Relaxed structures: W3Te4

Films of W3Te4 were cut with (0001) or (10-11) faces. Each has the bulk's composition, and bare surfaces. The in-plane lattice was held at the bulk's, and all atoms relaxed.

W3Te4 (R-3), relaxed in PBEsol:
{"group": "R-3", "cell": {"a": 10.143, "c": 11.741}, "sites": [["Te", "6c", 0, 0, 0.2092], ["Te", "18f", 0.0013, 0.632, 0.7483], ["W", "18f", 0.0164, 0.1595, 0.4025]]}

The (0001) surface of W3Te4 (R-3), 7.8 Å film, relaxed in r2SCAN:
28
Lattice="10.4137 0 0 -5.2068 9.0185 0 0 0 19.829" pbc="T T F"
Te 0 0 6.517
Te -1.35 3.499 6.668
Te 2.851 6.1 6.668
Te -1.502 8.438 6.668
W 0.735 4.733 7.737
W -1.475 6.016 7.737
W 0.741 7.288 7.737
Te 7.207 0.482 8.789
W -0.565 1.449 8.801
Te 2.02 2.536 8.789
Te 6.393 6.001 8.789
W 4.235 7.804 8.801
W -3.669 8.784 8.801
Te 5.207 3.006 9.868
Te 0 6.012 9.961
W 8.876 0.235 11.028
W 0.972 1.214 11.028
Te -1.186 3.018 11.04
Te 3.187 6.482 11.04
W 5.772 7.57 11.028
Te -2 8.537 11.04
W 4.466 1.73 12.092
W 6.682 3.003 12.092
W 4.472 4.286 12.092
Te 6.709 0.581 13.161
Te 2.355 2.918 13.161
Te 6.557 5.519 13.161
Te 0 0 13.312

The (0001) surface of W3Te4 (R-3), 7.8 Å film, relaxed in PBEsol:
28
Lattice="10.1432 0 0 -5.0716 8.7843 0 0 0 19.829" pbc="T T F"
Te 0 0 6.538
Te -1.374 3.337 6.663
Te 2.868 5.926 6.663
Te -1.495 8.305 6.663
W 0.721 4.57 7.683
W -1.475 5.875 7.683
W 0.753 7.124 7.683
Te 6.98 0.531 8.816
W -0.544 1.468 8.789
Te 2.041 2.474 8.816
Te 6.193 5.78 8.816
W 4.072 7.58 8.789
W -3.529 8.521 8.789
Te 5.072 2.928 9.933
Te 0 5.856 9.896
W 8.6 0.263 11.04
W 0.999 1.205 11.04
Te -1.122 3.004 11.013
Te 3.031 6.311 11.013
W 5.615 7.317 11.04
Te -1.909 8.254 11.013
W 4.318 1.66 12.146
W 6.546 2.909 12.146
W 4.35 4.214 12.146
Te 6.566 0.479 13.166
Te 2.203 2.858 13.166
Te 6.445 5.447 13.166
Te 0 0 13.291

The (10-11) surface of W3Te4 (R-3), 14.1 Å film, relaxed in r2SCAN:
28
Lattice="7.1984 -0.035 0 -0.2991 7.1922 0 0 0 25.431" pbc="T T F"
Te 1.776 4.254 6.384
Te 5.445 5.477 6.996
Te 2.752 0.771 7.432
W 4.077 3.188 7.41
Te 6.355 1.878 8.202
W 3.153 5.399 8.563
W 1.745 3.054 8.873
W 5.354 4.231 9.481
W 4.026 1.882 9.749
Te 0.757 5.384 9.966
Te 4.363 6.487 10.832
W 3.068 4.052 10.966
Te 1.696 1.652 11.208
Te 5.467 2.913 11.903
Te 1.958 4.79 13.528
Te 5.729 6.051 14.223
W 4.357 3.65 14.465
Te 3.062 1.215 14.599
Te 6.668 2.318 15.465
W 3.398 5.82 15.682
W 2.071 3.472 15.95
W 5.68 4.648 16.558
W 4.271 2.304 16.868
Te 1.07 5.824 17.229
W 3.348 4.515 18.021
Te 4.673 6.932 17.999
Te 1.98 2.226 18.435
Te 5.648 3.448 19.047

The (10-11) surface of W3Te4 (R-3), 14.1 Å film, relaxed in PBEsol:
28
Lattice="7.0434 -0.0009 0 -0.2593 7.0387 0 0 0 25.431" pbc="T T F"
Te 1.65 4.403 6.506
Te 5.368 5.55 7.112
Te 2.628 0.885 7.449
W 3.95 3.283 7.453
Te 6.197 1.912 8.185
W 3.069 5.463 8.665
W 1.654 3.124 8.919
W 5.285 4.228 9.52
W 3.899 1.879 9.75
Te 0.74 5.436 10.125
Te 4.314 6.448 10.947
W 2.999 4.047 11.056
Te 1.593 1.7 11.246
Te 5.406 2.876 11.873
Te 1.895 4.698 13.558
Te 5.707 5.874 14.185
W 4.302 3.527 14.375
Te 2.987 1.126 14.484
Te 6.561 2.138 15.306
W 3.402 5.695 15.681
W 2.016 3.346 15.911
W 5.647 4.45 16.512
W 4.232 2.111 16.766
Te 1.104 5.662 17.246
W 3.351 4.291 17.978
Te 4.673 6.689 17.982
Te 1.933 2.024 18.319
Te 5.651 3.171 18.925
